Relaxed structures: amorphous SiO2/HfO2 with an oxide layer of 75% Pb and 25% Nb

Each slab has the added oxide between SiO2 below and HfO2 above. Learned potentials melted, quenched and relaxed it. DFT then relaxed only its middle, for up to 12 steps.

A slab (Hf24Nb2O107Pb6Si24), relaxed in r2SCAN:
163
Lattice="10.5 0 0 0 10.5 0 0 0 30" pbc="T T F"
O 0.8 4.905 5.372
O 2.121 7.28 5.356
O 0.813 2.128 5.717
O 10.127 7.461 5.727
O 3.674 9.359 5.661
O 4.831 1.484 5.766
O 3.021 3.514 5.833
Si 0.868 6.426 5.94
O 6.137 9.443 5.997
Si 1.425 3.586 6.12
O 0.05 10.174 6.13
Si 4.831 10.38 6.24
Si 3.241 7.932 6.328
Si 4.372 2.923 6.521
O 5.405 4.219 6.506
O 4.287 6.705 6.512
O 6.742 6.724 6.749
Si 9.913 8.779 6.681
Si 0.687 0.964 6.867
O 8.355 8.876 6.91
Si 6.857 8.357 6.992
Si 5.452 5.758 7.119
O 2.126 0.716 7.61
O 1.055 6.288 7.558
O 1.073 3.748 7.696
O 2.691 8.242 7.845
O 4.603 10.493 7.832
O 10.264 1.556 8.091
O 4.023 2.496 8.064
O 0.096 8.623 8.143
Si 1.317 7.613 8.448
Si 3.498 0.993 8.462
O 6.269 8.581 8.478
O 5.309 5.519 8.726
Si 0.381 2.865 8.85
O 9.591 3.59 9.45
O 8.343 9.886 9.812
Si 6.994 8.921 9.887
O 1.469 2.693 10.023
O 1.177 7.471 10.035
O 3.426 1.064 10.06
Si 4.524 5.208 10.137
O 3.281 6.2 10.25
O 3.982 3.704 10.43
O 7.703 2.04 10.505
O 7.788 4.819 10.642
Si 2.926 2.499 10.693
Si 8.618 3.412 10.716
O 7.245 7.522 10.698
Si 7.706 0.468 10.911
O 6.269 10.067 10.871
Si 2.025 6.676 11.159
O 5.503 5.631 11.376
Si 7.068 6.042 11.395
O 1.213 5.463 11.795
O 9.389 3.324 12.108
O 2.776 2.286 12.276
O 2.503 7.744 12.278
O 8.334 0.28 12.387
O 7.626 6.223 12.925
O 2.763 10.238 13.04
O 0.561 1.215 13.232
Pb 10.154 5.028 13.203
Si 2.188 1.216 13.347
Si 2.783 8.701 13.532
Pb 7.019 8.625 13.573
Nb 9.341 0.92 13.994
O 4.308 8.364 14.088
O 8.347 2.319 14.469
O 8.843 9.564 14.673
O 2.629 1.764 14.786
Pb 6.805 4.98 14.844
O 1.791 8.45 14.78
O 6.126 7.073 15.345
Pb 2.19 3.977 15.45
Si 4.564 7.439 15.436
O 3.45 6.247 15.519
O 10.108 0.891 15.845
O 5.379 0.687 16.318
O 8.55 5.089 16.31
O 0.495 6.176 16.39
Hf 1.992 7.455 16.541
Hf 9.558 9.628 16.611
O 3.851 3.353 16.75
O 4.065 8.307 16.747
Pb 3.254 1.014 16.818
Pb 8.749 2.665 16.946
Si 9.514 6.14 17.108
O 8.903 7.653 17.084
O 0.686 3.308 17.261
O 0.856 8.96 17.293
O 7.675 10.11 17.259
Si 6.233 0.35 17.601
O 4.781 5.983 18.535
O 6.592 1.542 18.624
Hf 4.22 3.994 18.585
O 9.84 5.494 18.632
O 2.385 7.326 18.63
O 5.681 9.689 18.615
Hf 4.448 8.098 18.845
O 9.728 10.337 18.761
O 2.341 4.655 18.948
Nb 0.564 3.651 19.081
O 9.373 2.781 19.227
Hf 7.814 9.014 19.166
O 2.826 9.747 19.315
O 3.818 2.201 19.407
O 6.569 7.503 19.446
Hf 0.896 8.873 19.413
O 6.04 3.895 19.612
O 9.434 7.945 19.625
O 1.103 2.131 20.079
Hf 5.94 5.825 20.387
Hf 2.587 6.111 20.43
Hf 2.756 0.859 20.496
Hf 9.519 1.095 20.465
Hf 6.028 2.011 20.543
Hf 9.685 6.274 20.607
O 4.217 7.329 20.667
O 0.694 4.842 20.845
O 1.01 7.348 20.782
O 8.035 9.997 20.811
O 4.164 4.806 20.941
O 0.801 10.263 20.919
O 7.878 5.443 20.954
O 4.582 0.479 21.059
O 7.851 1.937 21.09
O 2.606 3.249 22.542
O 9.604 3.245 22.546
O 6.103 3.25 22.544
O 2.605 8.497 22.558
O 6.103 8.498 22.558
O 9.604 8.494 22.557
O 2.605 0.523 22.745
O 6.108 0.523 22.748
O 2.604 5.775 22.743
O 6.11 5.775 22.748
O 9.607 5.773 22.744
O 9.605 0.518 22.75
Hf 0.855 4.66 23.028
Hf 4.356 4.663 23.028
Hf 7.857 4.661 23.031
Hf 0.857 9.909 23.041
Hf 4.355 9.91 23.041
Hf 7.854 9.908 23.043
Hf 2.607 1.999 24.127
Hf 6.106 1.999 24.129
Hf 9.606 1.994 24.13
Hf 2.606 7.242 24.137
Hf 6.107 7.244 24.139
Hf 9.607 7.241 24.137
O 0.858 3.289 24.499
O 4.352 3.291 24.499
O 7.852 3.288 24.501
O 0.856 8.536 24.513
O 4.354 8.536 24.513
O 7.851 8.535 24.515
O 7.856 0.849 24.563
O 0.856 0.851 24.56
O 4.356 0.852 24.558
O 0.855 6.095 24.559
O 4.356 6.096 24.557
O 7.861 6.095 24.562

A slab (Hf24Nb2O107Pb6Si24), relaxed in r2SCAN:
163
Lattice="10.5 0 0 0 10.5 0 0 0 30" pbc="T T F"
O 8.537 1.519 5.444
O 7.318 6.586 5.546
O 7.627 9.33 5.48
O 8.149 4.062 5.719
O 9.685 7.836 5.676
O 0.241 3.421 5.787
O 1.026 5.926 5.95
Si 9.214 2.897 6.103
O 5.529 4.662 6.091
Si 8.112 7.9 6.11
Si 7.677 0.293 6.175
O 2.837 4.144 6.338
Si 7.079 5.138 6.28
Si 0.442 7.311 6.529
O 6.146 0.677 6.608
Si 1.261 4.443 6.588
O 1.574 8.473 6.795
Si 4.309 4.074 7.017
O 4.557 2.524 7.329
O 8.451 0.153 7.592
O 9.367 2.627 7.701
O 7.882 7.853 7.731
Si 5.653 1.527 7.927
O 7.405 5.312 7.872
O 10.353 6.924 7.98
O 3.285 7.091 8.092
O 0.984 4.418 8.208
Si 2.449 8.462 8.178
Si 8.473 1.536 8.461
O 7.002 2.208 8.531
O 4.376 4.827 8.451
O 3.362 9.729 8.526
Si 7.291 6.694 8.72
O 5.745 7.101 8.869
Si 4.351 6.326 9.027
O 5.079 0.854 9.275
Si 0.085 7.632 9.461
O 1.503 8.395 9.459
Si 0.667 4.762 9.815
Si 4.074 10.247 9.847
O 8.989 0.978 9.911
O 8.05 6.568 10.1
O 9.671 8.804 10.058
O 0.316 6.287 10.295
O 7.287 9.495 10.404
O 9.971 3.991 10.646
O 2.03 4.472 10.619
O 3.994 6.17 10.588
O 4.863 9.127 10.697
Si 8.8 10.023 10.678
O 2.877 0.306 10.779
O 6.475 4.841 11.47
Si 3.15 5.167 11.549
Si 7.407 6.108 11.526
Si 6.248 9.002 11.54
Pb 6.734 2.647 11.82
O 3.865 3.824 12.132
O 6.57 7.442 12.064
Si 9.548 4.342 12.225
O 8.956 10.2 12.27
Si 2.788 10.459 12.347
O 8.736 5.784 12.421
O 2.737 6.22 12.742
O 3.351 8.976 12.713
O 8.662 3.128 12.807
O 6.376 9.903 12.862
O 1.277 10.46 12.941
O 3.758 1.097 13
O 0.309 4.46 13.248
Si 3.992 2.712 13.326
Si 2.965 7.619 13.549
O 5.498 2.838 13.854
Nb 8.038 9.925 14.06
O 1.513 8.056 14.202
Pb 0.348 2.479 14.351
O 2.786 2.969 14.355
Si 0.989 9.634 14.377
O 4.124 7.471 14.648
Pb 6.123 6.603 14.713
O 9.919 9.634 14.7
O 7.355 8.434 14.913
O 7.609 0.885 15.026
Pb 0.037 5.85 15.217
O 1.924 10.406 15.434
Pb 4.118 10.25 15.584
O 1.05 4.041 15.976
Pb 6.582 2.746 16.091
Hf 2.911 3.411 16.348
O 4.256 1.767 16.608
O 4.081 4.877 16.706
O 9.004 4.906 16.809
O 7.723 2.569 18.208
O 2.518 2.928 18.251
O 0.186 6.679 18.41
O 2.908 10.166 18.417
Nb 9.424 5.153 18.543
O 2.941 6.884 18.478
O 5.464 6.856 18.502
O 8.232 6.904 18.479
O 5.368 10.204 18.497
O 8.146 10.186 18.478
O 0.113 10.258 18.566
O 5.16 3.286 18.654
O 10.291 3.29 18.672
Hf 4.228 5.207 18.719
Hf 4.078 1.438 18.769
Hf 9.268 1.414 18.925
Hf 9.342 8.558 18.929
Hf 4.085 8.526 18.961
O 7.952 4.857 19.815
Hf 6.719 3.146 19.936
Hf 1.41 3.234 19.986
O 2.69 4.912 20.044
Hf 1.552 6.703 20.005
Hf 6.839 6.739 19.99
Hf 6.763 10.235 20.005
Hf 1.547 10.264 20.004
O 2.675 1.492 20.254
O 5.415 1.442 20.412
O 7.966 1.445 20.429
O 0.191 5.059 20.443
O 5.504 5.071 20.438
O 0.17 8.43 20.448
O 2.682 8.516 20.381
O 7.948 8.517 20.371
O 0.17 1.484 20.481
O 5.436 8.49 20.482
O 1.337 3.229 22.142
O 6.584 3.234 22.122
O 1.335 6.734 22.145
O 6.582 6.738 22.124
O 1.336 10.236 22.144
O 6.582 10.245 22.12
O 4.055 3.236 22.326
O 9.309 3.231 22.33
O 4.053 6.738 22.322
O 9.309 6.734 22.332
O 4.053 10.237 22.323
O 9.309 10.233 22.328
Hf 5.172 1.487 22.604
Hf 10.427 1.482 22.624
Hf 5.171 4.987 22.605
Hf 10.424 4.982 22.627
Hf 5.17 8.489 22.603
Hf 10.425 8.485 22.627
Hf 2.591 3.233 23.724
Hf 7.832 3.232 23.71
Hf 2.591 6.735 23.725
Hf 7.832 6.735 23.711
Hf 2.591 10.235 23.725
Hf 7.832 10.236 23.709
O 1.296 1.486 24.102
O 3.74 1.484 24.142
O 6.54 1.491 24.081
O 8.982 1.481 24.143
O 1.294 4.984 24.101
O 3.738 4.986 24.14
O 6.539 4.989 24.078
O 8.978 4.982 24.142
O 1.295 8.486 24.102
O 3.74 8.485 24.141
O 6.54 8.494 24.074
O 8.979 8.485 24.144

A slab (Hf24Nb2O107Pb6Si24), relaxed in r2SCAN:
163
Lattice="10.5 0 0 0 10.5 0 0 0 30" pbc="T T F"
O 0.289 7.352 5.397
O 8.168 8.371 5.395
O 5.524 9.154 5.527
O 7.539 0.433 5.555
O 8.546 5.795 5.604
O 2.95 8.216 5.601
O 7.878 3.098 5.931
Si 9.219 7.242 5.929
Si 7.068 9.426 5.997
O 3.415 0.221 6.257
O 9.895 1.526 6.324
O 10.325 4.081 6.302
Si 1.636 7.568 6.323
Si 4.06 9.236 6.256
Si 8.265 1.59 6.432
Si 8.732 4.411 6.423
O 1.94 2.366 6.45
Si 0.412 2.685 6.867
O 2.099 6.208 7.096
Si 2.875 1.327 7.301
O 9.375 7.399 7.547
O 1.203 8.597 7.513
O 7.112 9.356 7.629
O 4.313 8.902 7.807
O 4.19 2.051 7.947
O 7.849 1.303 8.011
O 8.316 4.594 7.967
Si 10.303 8.498 8.31
O 9.588 9.929 8.261
O 1.874 0.763 8.491
O 0.317 2.795 8.495
O 5.764 4.244 8.496
O 3.12 4.274 8.521
Si 2.657 5.803 8.57
Si 8.041 10.284 8.596
Si 4.426 3.384 8.849
O 3.954 6.67 9.026
Si 7.27 4.448 9.214
Si 4.014 8.29 9.255
Si 1.02 1.668 9.557
O 1.594 5.968 9.796
O 10.391 7.973 9.815
O 2.625 8.73 10.026
O 7.273 5.859 10.133
O 7.616 10.014 10.108
O 5.232 8.794 10.155
O 7.761 3.332 10.294
O 4.511 2.957 10.417
O 0.669 0.252 10.454
O 3.215 0.663 10.567
Si 0.419 6.684 10.606
O 1.299 2.665 10.788
O 9.765 5.546 10.827
Si 6.244 9.774 10.934
Si 2.091 10.031 10.896
O 5.661 0.765 11.21
Si 4.253 1.61 11.305
Si 8.26 5.995 11.424
Pb 9.856 3.156 11.744
O 8.623 7.467 12.032
O 0.725 7.307 12.112
O 6.48 8.988 12.286
Pb 6.713 2.881 12.44
O 2.187 9.748 12.478
O 8.432 1.241 12.629
O 7.884 5.048 12.676
O 3.926 1.995 12.819
Pb 3.188 7.427 12.985
Si 9.887 7.901 12.995
O 9.869 9.511 13.21
Pb 1.951 1.254 13.626
O 3.247 5.171 13.653
Si 8.829 0.184 13.791
Si 6.375 8.916 13.894
O 4.942 9.595 14.287
O 9.87 7.079 14.371
O 6.318 7.4 14.407
O 7.59 9.835 14.426
O 5.89 4.168 14.596
Pb 7.674 5.755 14.917
O 9.484 1.032 15.006
Nb 4.115 4.317 14.971
O 2.578 7.85 15.125
O 3.237 2.751 15.602
O 2.576 0.298 15.84
Hf 3.787 9.251 15.809
Pb 0.584 7.394 16.275
O 3.963 5.306 16.592
O 1.328 5.371 16.57
Hf 9.041 1.601 16.905
O 0.592 2.052 16.87
Nb 2.321 1.833 17.117
O 7.837 0.134 17.222
O 8.266 3.355 17.372
Si 2.6 5.092 17.483
O 4.715 9.14 17.471
O 2.647 3.546 18.127
O 2.55 0.695 18.599
O 9.676 0.896 18.833
O 6.273 5.568 18.821
Hf 7.949 4.599 18.947
O 2.653 5.832 18.919
O 9.413 5.942 18.896
O 9.529 8.812 18.941
O 5.94 0.508 19.041
O 2.382 8.727 19.033
Hf 7.82 10.03 19.107
Hf 4.17 9.843 19.275
Hf 0.711 9.771 19.452
O 7.358 8.183 19.996
O 7.844 2.996 20.191
O 0.799 3.059 20.285
O 4.35 3.054 20.333
Hf 2.554 4.039 20.326
Hf 9.282 7.235 20.346
O 4.467 8.128 20.289
Hf 5.937 6.698 20.43
Hf 2.507 7.173 20.498
Hf 5.852 1.846 20.562
Hf 9.693 1.988 20.585
O 0.655 8.136 20.706
O 7.91 0.498 20.904
O 0.569 0.414 20.993
O 4.439 0.393 21.006
O 1.246 5.573 20.991
O 4.14 5.673 20.998
O 7.808 5.767 20.957
O 2.574 1.672 22.61
O 6.07 1.669 22.608
O 9.573 1.667 22.608
O 2.566 6.92 22.604
O 6.073 6.918 22.606
O 9.575 6.918 22.606
O 2.572 4.394 22.799
O 6.073 4.392 22.8
O 9.573 4.389 22.795
O 2.573 9.646 22.801
O 6.072 9.642 22.798
O 9.573 9.642 22.797
Hf 0.824 0.262 23.091
Hf 4.324 0.263 23.092
Hf 7.823 0.26 23.09
Hf 0.822 5.512 23.088
Hf 4.322 5.51 23.087
Hf 7.824 5.509 23.088
Hf 2.572 2.927 24.192
Hf 6.072 2.925 24.191
Hf 9.573 2.925 24.19
Hf 2.571 8.175 24.188
Hf 6.072 8.175 24.188
Hf 9.573 8.174 24.189
O 0.823 1.634 24.563
O 4.323 1.635 24.565
O 7.822 1.633 24.56
O 0.82 4.076 24.617
O 4.322 4.076 24.617
O 7.824 4.075 24.618
O 0.822 6.883 24.562
O 4.319 6.885 24.555
O 7.824 6.883 24.558
O 0.821 9.325 24.618
O 4.323 9.325 24.617
O 7.822 9.324 24.617

A slab (Hf24Nb2O107Pb6Si24), relaxed in r2SCAN:
163
Lattice="10.5 0 0 0 10.5 0 0 0 30" pbc="T T F"
O 8.62 4.161 5.358
O 0.747 5.16 5.516
O 5.714 4.137 5.55
O 2.702 7.331 5.643
O 5.277 7.773 5.83
O 3.892 2.138 5.978
Si 7.195 4.681 6.028
O 7.341 6.293 5.967
Si 10.064 4.243 6.177
Si 2.022 5.938 6.232
O 3.81 9.864 6.155
O 3.202 4.806 6.266
Si 4.367 3.67 6.4
Si 3.845 8.242 6.397
O 0.061 2.708 6.527
O 7.486 8.92 6.616
Si 6.628 7.547 6.683
O 9.301 0.423 6.796
Si 3.911 0.792 6.936
Si 8.727 9.537 7.447
O 9.757 8.275 7.529
O 7.202 4.192 7.566
O 9.688 4.899 7.629
O 1.394 6.51 7.615
Si 9.943 1.676 7.651
O 2.667 0.768 7.946
O 5.21 1.019 7.932
O 4.679 3.568 7.99
O 3.847 7.892 8.001
O 6.277 7.185 8.25
Si 0.535 7.675 8.336
Si 8.517 4.153 8.486
O 8.979 2.593 8.602
O 1.433 8.998 8.579
O 0.371 0.977 8.782
Si 5.148 2.332 8.918
O 8.257 10.079 8.897
Si 1.675 0.043 8.983
Si 4.896 7.31 9.108
O 6.533 2.682 9.713
O 8.311 5.038 9.756
O 0.072 7.058 9.753
O 4.304 5.99 9.861
O 4.066 2.15 10.093
O 4.925 8.358 10.293
Si 7.98 10.318 10.471
O 2.082 0.088 10.575
O 6.41 10.226 10.845
O 8.251 1.297 11.111
Si 7.113 2.454 11.232
O 1.976 5.918 11.206
Si 0.517 6.584 11.229
O 8.867 9.199 11.214
Si 8.379 5.138 11.333
Si 3.607 5.77 11.343
Si 4.233 2.662 11.622
Si 5.369 9.211 11.55
O 7.291 6.282 11.666
O 3.946 4.226 11.769
O 9.892 5.516 11.782
O 7.902 3.706 11.905
Si 2.717 0.283 12.07
O 5.753 2.283 12.138
O 0.415 7.884 12.219
O 4.105 9.954 12.187
O 3.111 1.833 12.417
O 4.135 6.699 12.525
Si 9.579 8.734 12.588
O 6.184 8.456 12.734
Si 7.086 7.146 13.016
O 1.781 10.399 13.324
O 8.582 7.707 13.382
O 9.716 9.998 13.552
O 6.679 6.177 14.229
Pb 4.45 5.952 14.604
Nb 0.572 0.254 14.801
O 0.047 2.011 14.837
Pb 7.419 10.234 15.165
Pb 8.869 5.828 15.398
O 0.666 8.739 15.625
O 5.125 7.88 15.768
O 1.865 0.813 16.149
O 8.036 8.185 16.144
O 9.454 0.011 16.246
Pb 4.127 1.821 16.724
Hf 0.762 2.62 16.716
Pb 3.126 8.682 16.66
O 2.467 3.6 16.8
O 9.855 4.038 16.788
O 2.474 6.623 16.907
O 6.321 0.401 17.019
Nb 9.89 8.704 16.953
Hf 6.328 7.483 17.297
O 9.976 6.831 17.403
O 7.539 5.803 17.529
O 4.998 5.816 17.611
Hf 2.998 5.206 18.056
O 0.456 9.339 18.437
Hf 9.447 5.083 18.5
O 4.849 8.616 18.463
O 0.693 1.842 18.555
O 7.554 8.864 18.572
O 4.512 3.592 18.739
O 4.219 0.902 18.809
O 7.893 3.675 18.832
Hf 5.987 10.359 18.849
O 0.981 4.673 18.945
Hf 6.181 4.854 19.002
O 3.276 6.367 19.76
O 9.024 6.461 19.937
O 6.207 6.684 19.913
Hf 0.719 0.042 20.029
O 6.439 1.333 20.137
Pb 0.953 7.188 20.216
Hf 4.196 2.343 20.314
Hf 0.938 3.018 20.263
Hf 4.353 7.89 20.329
Hf 8.051 2.472 20.437
Hf 7.919 7.999 20.353
O 2.249 1.33 20.505
O 9.751 1.337 20.505
O 2.619 9.04 20.717
O 2.749 3.788 20.804
O 6.144 3.832 20.82
O 9.643 3.923 20.768
O 9.675 9.144 20.815
O 6.083 9.158 20.81
O 0.89 2.674 22.448
O 4.389 2.679 22.446
O 7.897 2.673 22.448
O 0.894 7.923 22.456
O 4.393 7.927 22.454
O 7.902 7.922 22.457
O 0.892 5.201 22.649
O 4.393 5.205 22.641
O 7.894 5.202 22.646
O 7.894 10.449 22.65
O 4.391 10.453 22.645
O 0.889 10.451 22.651
Hf 2.643 4.091 22.93
Hf 6.142 4.092 22.929
Hf 9.643 4.088 22.934
Hf 2.64 9.339 22.938
Hf 6.141 9.34 22.938
Hf 9.643 9.337 22.942
Hf 0.89 1.428 24.036
Hf 4.39 1.429 24.03
Hf 7.891 1.426 24.034
Hf 0.893 6.674 24.04
Hf 4.395 6.675 24.036
Hf 7.896 6.673 24.039
O 2.64 2.723 24.404
O 6.139 2.722 24.4
O 9.641 2.722 24.41
O 2.642 7.971 24.412
O 6.144 7.971 24.41
O 9.646 7.969 24.419
O 2.641 0.283 24.46
O 6.139 0.282 24.458
O 9.64 0.28 24.464
O 2.646 5.528 24.458
O 6.143 5.529 24.457
O 9.642 5.527 24.462

A slab (Hf24Nb2O107Pb6Si24), relaxed in r2SCAN:
163
Lattice="10.5 0 0 0 10.5 0 0 0 30" pbc="T T F"
O 3.919 6.022 5.442
O 6.755 5.609 5.452
O 9.316 6.219 5.459
O 10.026 8.776 5.458
O 8.464 3.611 5.626
O 1.366 6.71 5.625
O 8.96 0.891 5.841
Si 8.218 5.173 6.025
Si 10.4 7.28 6.026
O 2.693 2.35 6.139
Si 5.292 5.45 6.125
O 5.055 3.831 6.193
O 0.951 0.298 6.306
Si 9.948 10.167 6.309
Si 8.991 2.382 6.545
Si 2.692 6.386 6.476
O 4.995 1.237 6.833
Si 4.161 2.634 6.811
O 0.071 2.704 6.818
Si 1.38 1.749 6.904
O 3.12 7.67 7.37
O 5.299 9.043 7.444
O 5.401 6.365 7.492
O 2.547 5.173 7.569
O 8.339 5.241 7.644
O 10.437 7.407 7.657
O 9.418 9.768 7.807
O 8.08 2.36 7.899
Si 5.199 0.071 7.959
Si 4.609 7.704 8.027
O 3.86 3.095 8.333
O 1.715 1.569 8.468
O 6.625 0.3 8.667
Si 9.597 8.398 8.657
O 3.906 0.121 8.938
Si 3.162 4.442 8.897
O 8.208 7.57 8.926
Si 8.342 5.941 9.085
Si 7.846 1.26 9.176
O 1.813 3.909 9.649
O 4.581 7.769 9.617
O 7.098 4.934 9.729
Si 1.6 2.329 9.913
O 0.028 8.808 9.913
O 8.753 0.198 10.063
O 3.983 5.126 10.111
O 5.302 2.559 10.216
Si 4.331 1.216 10.336
O 7.746 2.387 10.326
O 9.417 6.001 10.315
Si 6.633 3.536 10.472
O 2.833 1.669 10.738
O 0.267 2.209 10.812
Pb 3.418 8.917 10.991
Si 9.666 9.722 10.975
O 4.919 0.162 11.382
Si 3.684 5.284 11.725
Si 9.052 6.873 11.679
O 8.8 8.518 11.675
O 2.458 6.334 11.973
O 0.136 10.483 12.011
O 6.56 3.885 12.057
O 7.662 6.326 12.248
Si 0.032 1.644 12.361
O 5.028 5.943 12.385
O 3.286 3.893 12.451
O 10.353 6.702 12.588
Si 6.497 5.336 12.798
O 9.147 1.855 13.093
O 1.333 2.165 13.223
Si 1.325 6.297 13.193
Pb 6.803 1.226 13.268
Si 2.193 3.496 13.647
O 1.142 4.757 13.648
O 1.649 7.392 14.293
O 6.699 5.171 14.364
Pb 10.343 8.686 14.453
O 2.936 3.425 15.046
O 6.065 0.409 15.147
O 9.168 7.006 15.399
Pb 5.893 7.355 15.398
Pb 8.562 4.648 15.563
O 4.533 5.917 16.187
O 8.026 2.021 16.411
Hf 3.812 4.255 16.684
O 9.742 9.464 16.668
O 5.12 2.729 16.772
Hf 6.228 1.18 16.911
O 7.392 5.943 17.087
O 7.018 8.758 17.085
Hf 9.407 0.854 17.191
O 0.579 2.059 17.199
Hf 8.732 7.681 17.209
O 2.075 4.942 17.612
O 7.829 0.388 18.478
O 5.191 0.215 18.578
O 4.809 4.561 18.648
O 10.278 7.167 18.619
Pb 1.435 9.312 18.688
O 10.364 4.071 18.9
Hf 6.336 5.904 18.858
O 2.403 7.268 18.893
O 5.208 7.617 18.904
O 10.276 0.727 19.033
Nb 1.018 2.355 19.023
O 7.794 7.518 19.144
Hf 6.589 9.237 19.124
O 2.541 1.261 19.241
Nb 1.429 5.646 19.202
O 2.211 3.739 19.798
O 7.73 5.163 20.019
Hf 4.133 0.497 20.309
Hf 3.845 7.577 20.416
O 2.893 9.364 20.419
Hf 8.94 0.639 20.517
O 7.996 2.337 20.52
Hf 9.135 3.962 20.507
Hf 4.065 4.169 20.476
Hf 9.348 7.643 20.462
O 2.724 5.83 20.738
O 7.99 9.386 20.66
O 0.061 9.187 20.793
O 0.113 2.287 20.885
O 4.889 2.334 20.857
O 10.457 5.841 20.885
O 5.282 5.851 20.89
O 5.358 9.344 20.879
O 4.129 0.564 22.556
O 9.379 0.57 22.554
O 4.133 4.065 22.557
O 9.382 4.071 22.555
O 4.135 7.57 22.559
O 9.386 7.563 22.557
O 1.404 0.564 22.75
O 6.653 0.566 22.753
O 1.408 4.065 22.752
O 6.657 4.066 22.751
O 1.413 7.564 22.75
O 6.66 7.563 22.752
Hf 0.29 2.315 23.037
Hf 5.539 2.316 23.04
Hf 0.292 5.816 23.041
Hf 5.543 5.815 23.041
Hf 0.292 9.313 23.037
Hf 5.541 9.314 23.041
Hf 2.875 0.563 24.139
Hf 8.124 0.565 24.138
Hf 2.875 4.062 24.14
Hf 8.127 4.065 24.14
Hf 2.878 7.564 24.142
Hf 8.129 7.564 24.14
O 4.167 2.314 24.509
O 9.417 2.317 24.506
O 4.17 5.812 24.51
O 9.421 5.815 24.512
O 4.17 9.316 24.514
O 9.419 9.317 24.505
O 1.726 2.312 24.566
O 6.976 2.317 24.567
O 1.729 5.815 24.57
O 6.98 5.814 24.569
O 1.728 9.313 24.566
O 6.979 9.313 24.567

A slab (Hf24Nb2O107Pb6Si24), relaxed in r2SCAN:
163
Lattice="10.5 0 0 0 10.5 0 0 0 30" pbc="T T F"
O 10.09 9.16 5.385
O 9.346 1.275 5.469
O 10.116 6.56 5.455
O 9.196 4.045 5.601
O 2.081 8.043 5.694
Si 0.441 7.893 5.966
O 7.469 5.895 6.135
Si 9.087 5.543 6.246
Si 9.2 10.285 6.161
O 4.703 9.292 6.285
O 7.614 9.796 6.257
Si 9.341 2.633 6.39
O 4.55 5.86 6.442
O 5.853 1.203 6.451
Si 3.198 8.731 6.767
Si 6.062 10.117 6.796
O 5.995 3.833 6.912
Si 6.083 5.442 6.908
O 0.166 2.857 7.292
Si 6.465 2.39 7.394
O 8.076 2.392 7.37
O 2.293 9.936 7.361
Si 3.392 6.002 7.643
O 0.282 7.858 7.608
O 10.027 10.475 7.566
O 1.754 5.787 7.709
O 9.614 5.577 7.823
O 3.493 7.612 7.92
Si 1.002 10.329 8.261
O 6.267 6.156 8.351
Si 0.398 6.431 8.418
O 6.15 9.936 8.413
O 3.85 4.76 8.613
O 1.461 1.271 8.842
Si 0.568 2.601 8.834
O 6.029 2.026 8.912
O 1.647 3.753 9.543
Si 6.368 0.554 9.603
O 9.732 2.619 9.711
O 0.857 9.559 9.699
O 7.966 0.603 9.942
Si 3.244 4.135 9.985
Si 5.831 5.66 9.97
O 0.353 6.649 9.967
O 6.575 4.236 10.275
O 3.736 2.743 10.646
Si 8.92 1.645 10.705
O 4.293 5.394 10.703
Pb 3.75 9.262 10.661
O 5.559 0.115 10.903
O 6.631 6.752 10.903
Si 0.519 10.003 11.252
O 10.052 0.782 11.483
Si 0.038 7.12 11.481
O 8.057 2.587 11.703
O 10.13 8.704 11.73
Si 6.813 3.651 11.78
O 9.191 6.353 11.915
O 1.914 10.217 12.026
Si 7.568 6.465 12.234
O 1.471 6.988 12.175
Si 3.992 2.558 12.278
O 5.599 2.844 12.462
O 3.957 8.087 12.517
O 7.217 4.929 12.705
O 3.135 3.808 12.845
O 3.655 1.105 12.876
Si 2.619 7.526 13.25
O 7.398 7.644 13.317
O 0.705 4.535 13.637
Pb 6.156 9.859 13.649
Si 2.599 10.465 13.742
Si 2.256 4.607 13.982
O 1.995 8.824 14.034
Pb 9.649 3.041 14.054
O 2.831 6.163 14.124
Pb 9.382 8.374 14.317
O 1.586 0.921 14.547
O 8.37 10.234 14.575
O 3.897 10.145 14.828
O 2.555 3.83 15.364
O 8.65 4.508 15.409
O 5.638 4.405 16.093
O 9.974 1.689 16.217
O 6.243 10.271 16.178
Hf 1.466 1.803 16.399
O 7.252 2.205 16.36
Hf 8.315 0.523 16.509
O 3.733 1.795 16.564
Nb 4.495 0.041 16.663
Nb 7.426 4.049 16.67
Pb 5.609 7.005 16.717
Hf 3.852 3.906 16.953
Pb 10.42 7.421 17.438
O 8.68 9.131 17.37
O 4.071 8.876 17.493
O 7.531 5.803 17.638
O 1.617 0.402 17.711
O 1.801 3.368 17.708
O 3.923 5.775 17.678
O 8.155 3.594 18.534
O 4.838 0.461 18.641
O 8.084 0.715 18.625
O 4.609 3.55 18.832
O 0.883 5.744 18.81
O 5.741 7.287 19.004
O 1.035 8.579 19.008
O 9.018 7.335 19.434
Hf 8.277 9.241 19.382
Hf 4.613 8.954 19.484
O 10.456 1.997 19.63
Hf 1.189 3.65 19.557
Hf 8.166 5.512 19.566
Hf 4.59 5.62 19.636
Hf 1.23 0.308 19.654
Hf 8.342 2.157 19.937
Hf 4.582 1.888 19.992
O 2.514 2.073 20.017
O 3.412 7.334 20.015
Hf 1.499 7.028 20.104
O 6.409 4.983 20.335
O 6.451 9.519 20.282
O 9.855 9.984 20.334
O 9.768 4.438 20.354
O 2.777 4.806 20.366
O 2.978 9.933 20.355
O 6.457 2.227 20.465
O 1.15 0.745 21.944
O 4.661 0.74 21.948
O 8.161 0.744 21.946
O 1.145 5.992 21.941
O 4.66 5.989 21.943
O 8.149 5.995 21.944
O 1.15 3.469 22.135
O 4.653 3.463 22.132
O 8.15 3.468 22.137
O 1.155 8.719 22.13
O 4.658 8.716 22.136
O 8.156 8.717 22.141
Hf 2.901 4.582 22.422
Hf 6.402 4.586 22.427
Hf 9.899 4.587 22.425
Hf 2.906 9.835 22.427
Hf 6.409 9.835 22.43
Hf 9.906 9.839 22.428
Hf 1.151 2.002 23.526
Hf 4.654 2.002 23.527
Hf 8.153 2.001 23.527
Hf 4.655 7.249 23.524
Hf 8.155 7.249 23.528
Hf 1.152 7.252 23.521
O 2.903 0.71 23.895
O 6.41 0.711 23.899
O 9.906 0.711 23.901
O 2.902 5.96 23.887
O 6.404 5.96 23.9
O 9.9 5.961 23.896
O 2.902 3.151 23.952
O 6.399 3.152 23.956
O 9.901 3.153 23.954
O 2.903 8.399 23.953
O 6.403 8.401 23.958
O 9.909 8.402 23.954
